Relaxed structures: SrCaNI

Films of SrCaNI with (11-20) faces were cut to different thicknesses. Each has the bulk's composition, and bare surfaces. Indices refer to the conventional cell of the ordered crystal (R-3m). The in-plane lattice was held at the bulk's, and all atoms relaxed.

The (11-20) surface of SrCaNI (R-3m), 3.9 Å film, relaxed in HSE06:
16
Lattice="15.2471 0.0022 0 -0.9965 6.6742 0 0 0 14.9273" pbc="T T F"
I 7.624 0.001 5.963
I -0.498 3.337 6.028
Sr 4.7 3.13 6.567
Sr 9.551 3.546 6.567
Ca 12.731 0.723 6.795
Ca 1.52 5.954 6.795
N 3.557 1.196 7.373
N 10.694 5.48 7.373
N 11.192 2.143 7.554
N 3.059 4.533 7.554
Ca 2.018 2.616 8.132
Ca 12.233 4.06 8.132
Sr 10.049 0.209 8.36
Sr 4.201 6.467 8.36
I 0 0 8.9
I 7.125 3.338 8.964

The (11-20) surface of SrCaNI (R-3m), 3.9 Å film, relaxed in PBEsol:
16
Lattice="15.07 0 0 -0.9859 6.603 0 0 0 14.9273" pbc="T T F"
I 7.535 0 6.008
I -0.493 3.301 6.077
Sr 4.65 3.194 6.554
Sr 9.434 3.409 6.554
Ca 12.601 0.635 6.781
Ca 1.483 5.968 6.781
N 3.508 1.268 7.371
N 10.576 5.335 7.371
N 11.069 2.033 7.556
N 3.015 4.57 7.556
Ca 1.976 2.667 8.146
Ca 12.108 3.936 8.146
Sr 9.927 0.108 8.374
Sr 4.157 6.495 8.374
I 0 0 8.85
I 7.042 3.301 8.919

The (11-20) surface of SrCaNI (R-3m), 3.9 Å film, relaxed in r2SCAN:
16
Lattice="15.2046 -0.0103 0 -0.9992 6.6921 0 0 0 14.9273" pbc="T T F"
I 7.602 -0.005 5.968
I -0.5 3.346 6.038
Sr 4.688 3.177 6.553
Sr 9.518 3.505 6.553
Ca 12.705 0.683 6.79
Ca 1.501 5.999 6.79
N 3.541 1.232 7.371
N 10.664 5.45 7.371
N 11.164 2.104 7.557
N 3.042 4.578 7.557
Ca 2 2.653 8.137
Ca 12.205 4.029 8.137
Sr 10.017 0.159 8.374
Sr 4.188 6.523 8.374
I 0 0 8.89
I 7.103 3.341 8.959

The (11-20) surface of SrCaNI (R-3m), 5.8 Å film, relaxed in HSE06:
24
Lattice="15.2471 0.0022 0 -0.9965 6.6742 0 0 0 16.8545" pbc="T T F"
I 7.624 0.001 5.828
I -0.498 3.337 5.977
Sr 9.898 3.175 6.424
Sr 4.352 3.502 6.424
Ca 12.606 0.609 6.704
Ca 1.644 6.068 6.704
N 3.481 1.421 6.866
N 10.77 5.255 6.866
I 0 0 8.427
Sr 5.177 0.457 8.427
N 11.304 1.877 8.427
Ca 2.062 2.442 8.427
I 7.125 3.338 8.427
Ca 12.189 4.234 8.427
N 2.947 4.799 8.427
Sr 9.074 6.22 8.427
N 3.481 1.421 9.989
N 10.77 5.255 9.989
Ca 12.606 0.609 10.151
Ca 1.644 6.068 10.151
Sr 9.898 3.175 10.43
Sr 4.352 3.502 10.43
I -0.498 3.337 10.878
I 7.624 0.001 11.027

The (11-20) surface of SrCaNI (R-3m), 5.8 Å film, relaxed in PBEsol:
24
Lattice="15.07 0 0 -0.9859 6.603 0 0 0 16.8545" pbc="T T F"
I 7.535 0 5.899
I -0.493 3.301 6.076
Sr 9.776 3.092 6.457
Sr 4.309 3.511 6.457
Ca 12.471 0.596 6.715
Ca 1.613 6.007 6.715
N 3.434 1.422 6.889
N 10.65 5.181 6.889
I 0 0 8.427
Sr 5.132 0.469 8.427
N 11.163 1.841 8.427
Ca 2.009 2.431 8.427
I 7.042 3.301 8.427
Ca 12.076 4.172 8.427
N 2.922 4.762 8.427
Sr 8.952 6.134 8.427
N 3.434 1.422 9.966
N 10.65 5.181 9.966
Ca 12.471 0.596 10.14
Ca 1.613 6.007 10.14
Sr 9.776 3.092 10.398
Sr 4.309 3.511 10.398
I -0.493 3.301 10.779
I 7.535 0 10.956

The (11-20) surface of SrCaNI (R-3m), 5.8 Å film, relaxed in r2SCAN:
24
Lattice="15.2046 -0.0103 0 -0.9992 6.6921 0 0 0 16.8545" pbc="T T F"
I 7.602 -0.005 5.842
I -0.5 3.346 6.003
Sr 9.873 3.15 6.422
Sr 4.332 3.532 6.422
Ca 12.58 0.59 6.701
Ca 1.626 6.092 6.701
N 3.461 1.434 6.872
N 10.744 5.248 6.872
I 0 0 8.427
Sr 5.17 0.467 8.427
N 11.273 1.859 8.427
Ca 2.035 2.459 8.427
I 7.103 3.341 8.427
Ca 12.17 4.223 8.427
N 2.932 4.823 8.427
Sr 9.035 6.215 8.427
N 3.461 1.434 9.982
N 10.744 5.248 9.982
Ca 12.58 0.59 10.153
Ca 1.626 6.092 10.153
Sr 9.873 3.15 10.432
Sr 4.332 3.532 10.432
I -0.5 3.346 10.852
I 7.602 -0.005 11.012

The (11-20) surface of SrCaNI (R-3m), 7.7 Å film, relaxed in HSE06:
32
Lattice="15.2471 0.0022 0 -0.9965 6.6742 0 0 0 18.7817" pbc="T T F"
I -0.498 3.337 5.443
I 7.624 0.001 5.52
Sr 4.161 3.136 6.279
Sr 10.09 3.54 6.279
Ca 12.723 0.878 6.667
Ca 1.528 5.798 6.667
N 3.507 1.088 7.172
N 10.743 5.589 7.172
N 11.285 2.156 7.963
I 7.125 3.338 8.032
N 2.966 4.521 7.963
Sr 9.891 0.052 8.104
Sr 4.36 6.625 8.104
I 0 0 8.393
Ca 2.339 2.233 8.723
Ca 11.911 4.443 8.723
Ca 12.409 1.106 10.059
Ca 1.841 5.57 10.059
I -0.498 3.337 10.389
Sr 4.858 3.288 10.678
Sr 9.393 3.389 10.678
I 7.624 0.001 10.75
N 3.464 1.184 10.819
N 10.786 5.493 10.819
N 11.242 2.252 11.61
N 3.009 4.425 11.61
Ca 2.026 2.461 12.115
Ca 12.225 4.215 12.115
Sr 10.588 0.203 12.503
Sr 3.663 6.473 12.503
I 0 0 13.339
I 7.125 3.338 13.262

The (11-20) surface of SrCaNI (R-3m), 7.7 Å film, relaxed in PBEsol:
32
Lattice="15.07 0 0 -0.9859 6.603 0 0 0 18.7817" pbc="T T F"
I 7.535 0 5.735
I -0.493 3.301 5.846
Sr 4.17 3.34 6.348
Sr 9.914 3.263 6.348
Ca 12.556 0.702 6.703
Ca 1.528 5.901 6.703
N 3.436 1.283 7.174
N 10.648 5.32 7.174
N 11.152 1.95 8.039
N 2.932 4.653 8.039
I 7.042 3.301 8.05
Sr 5.221 0.199 8.266
Sr 8.864 6.404 8.266
I 0 0 8.411
Ca 2.178 2.398 8.643
Ca 11.906 4.205 8.643
Ca 12.399 0.904 10.139
Ca 1.685 5.699 10.139
I -0.493 3.301 10.371
Sr 9.356 3.103 10.516
Sr 4.728 3.5 10.516
I 7.535 0 10.731
N 3.425 1.352 10.743
N 10.66 5.251 10.743
N 11.141 2.019 11.607
N 2.943 4.584 11.607
Ca 2.021 2.6 12.078
Ca 12.063 4.003 12.078
Sr 4.663 0.038 12.434
Sr 9.421 6.565 12.434
I 0 0 12.935
I 7.042 3.301 13.047

The (11-20) surface of SrCaNI (R-3m), 7.7 Å film, relaxed in r2SCAN:
32
Lattice="15.2046 -0.0103 0 -0.9992 6.6921 0 0 0 18.7817" pbc="T T F"
I 7.602 -0.005 5.63
I -0.5 3.346 5.673
Sr 4.175 3.338 6.304
Sr 10.031 3.343 6.304
Ca 12.676 0.724 6.677
Ca 1.529 5.958 6.677
N 3.465 1.264 7.147
N 10.74 5.418 7.147
N 11.261 1.993 8.019
I 7.103 3.341 8.04
N 2.944 4.689 8.019
Sr 5.276 0.161 8.211
Sr 8.929 6.521 8.211
I 0 0 8.407
Ca 2.233 2.387 8.658
Ca 11.972 4.295 8.658
Ca 12.472 0.949 10.124
Ca 1.734 5.733 10.124
I -0.5 3.346 10.375
Sr 9.429 3.175 10.571
Sr 4.777 3.507 10.571
I 7.602 -0.005 10.742
N 3.444 1.343 10.763
N 10.762 5.339 10.763
N 11.24 2.072 11.635
N 2.966 4.61 11.635
Ca 2.029 2.612 12.105
Ca 12.176 4.07 12.105
Sr 10.53 -0.003 12.477
Sr 3.675 6.685 12.477
I 0 0 13.109
I 7.103 3.341 13.152

The (11-20) surface of SrCaNI (R-3m), 9.6 Å film, relaxed in HSE06:
40
Lattice="15.2471 0.0022 0 -0.9965 6.6742 0 0 0 20.709" pbc="T T F"
I 7.624 0.001 5.725
I -0.498 3.337 5.848
Sr 10.035 3.115 6.357
Sr 4.216 3.561 6.357
Ca 12.711 0.609 6.743
Ca 1.539 6.067 6.743
N 3.394 1.454 6.936
N 10.857 5.222 6.936
I 7.125 3.338 8.099
Sr 5.101 0.527 8.304
N 11.29 1.841 8.316
N 2.961 4.835 8.316
Sr 9.15 6.15 8.304
I 0 0 8.396
Ca 2.098 2.449 8.508
Ca 12.153 4.227 8.508
I 7.624 0.001 10.354
Ca 12.49 0.787 10.354
N 3.5 1.511 10.354
Sr 9.772 2.838 10.354
I -0.498 3.337 10.354
Sr 4.478 3.838 10.354
N 10.751 5.165 10.354
Ca 1.76 5.89 10.354
Ca 2.098 2.449 12.201
Ca 12.153 4.227 12.201
I 0 0 12.313
Sr 5.101 0.527 12.405
N 11.29 1.841 12.393
N 2.961 4.835 12.393
Sr 9.15 6.15 12.405
I 7.125 3.338 12.61
N 3.394 1.454 13.773
N 10.857 5.222 13.773
Ca 12.711 0.609 13.966
Ca 1.539 6.067 13.966
Sr 10.035 3.115 14.352
Sr 4.216 3.561 14.352
I -0.498 3.337 14.861
I 7.624 0.001 14.984

The (11-20) surface of SrCaNI (R-3m), 9.6 Å film, relaxed in PBEsol:
40
Lattice="15.07 0 0 -0.9859 6.603 0 0 0 20.709" pbc="T T F"
I 7.535 0 5.848
I -0.493 3.301 6.014
Sr 9.897 3.042 6.413
Sr 4.187 3.561 6.413
Ca 12.576 0.6 6.774
Ca 1.508 6.003 6.774
N 3.345 1.453 6.975
N 10.739 5.15 6.975
I 7.042 3.301 8.148
Sr 5.047 0.534 8.338
N 11.163 1.809 8.336
N 2.921 4.794 8.336
Sr 9.038 6.069 8.338
I 0 0 8.439
Ca 2.042 2.438 8.521
Ca 12.042 4.165 8.521
I 7.535 0 10.354
Ca 12.373 0.772 10.354
N 3.451 1.5 10.354
Sr 9.654 2.79 10.354
I -0.493 3.301 10.354
Sr 4.43 3.813 10.354
N 10.633 5.103 10.354
Ca 1.711 5.831 10.354
Ca 2.042 2.438 12.188
Ca 12.042 4.165 12.188
I 0 0 12.27
Sr 5.047 0.534 12.371
N 11.163 1.809 12.373
N 2.921 4.794 12.373
Sr 9.038 6.069 12.371
I 7.042 3.301 12.561
N 3.345 1.453 13.734
N 10.739 5.15 13.734
Ca 12.576 0.6 13.935
Ca 1.508 6.003 13.935
Sr 9.897 3.042 14.296
Sr 4.187 3.561 14.296
I -0.493 3.301 14.695
I 7.535 0 14.861

The (11-20) surface of SrCaNI (R-3m), 9.6 Å film, relaxed in r2SCAN:
40
Lattice="15.2046 -0.0103 0 -0.9992 6.6921 0 0 0 20.709" pbc="T T F"
I 7.602 -0.005 5.745
I -0.5 3.346 5.887
Sr 10.003 3.095 6.354
Sr 4.203 3.587 6.354
Ca 12.682 0.594 6.737
Ca 1.524 6.088 6.737
N 3.374 1.466 6.937
N 10.832 5.216 6.937
I 7.103 3.341 8.108
Sr 5.087 0.536 8.308
N 11.265 1.826 8.317
N 2.941 4.856 8.317
Sr 9.119 6.146 8.308
I 0 0 8.398
Ca 2.073 2.463 8.504
Ca 12.133 4.219 8.504
I 7.602 -0.005 10.354
Ca 12.474 0.773 10.354
N 3.479 1.518 10.354
Sr 9.746 2.822 10.354
I -0.5 3.346 10.354
Sr 4.46 3.86 10.354
N 10.726 5.164 10.354
Ca 1.732 5.909 10.354
Ca 2.073 2.463 12.205
Ca 12.133 4.219 12.205
I 0 0 12.311
Sr 5.087 0.536 12.401
N 11.265 1.826 12.392
N 2.941 4.856 12.392
Sr 9.119 6.146 12.401
I 7.103 3.341 12.601
N 3.374 1.466 13.772
N 10.832 5.216 13.772
Ca 12.682 0.594 13.972
Ca 1.524 6.088 13.972
Sr 10.003 3.095 14.355
Sr 4.203 3.587 14.355
I -0.5 3.346 14.822
I 7.602 -0.005 14.964
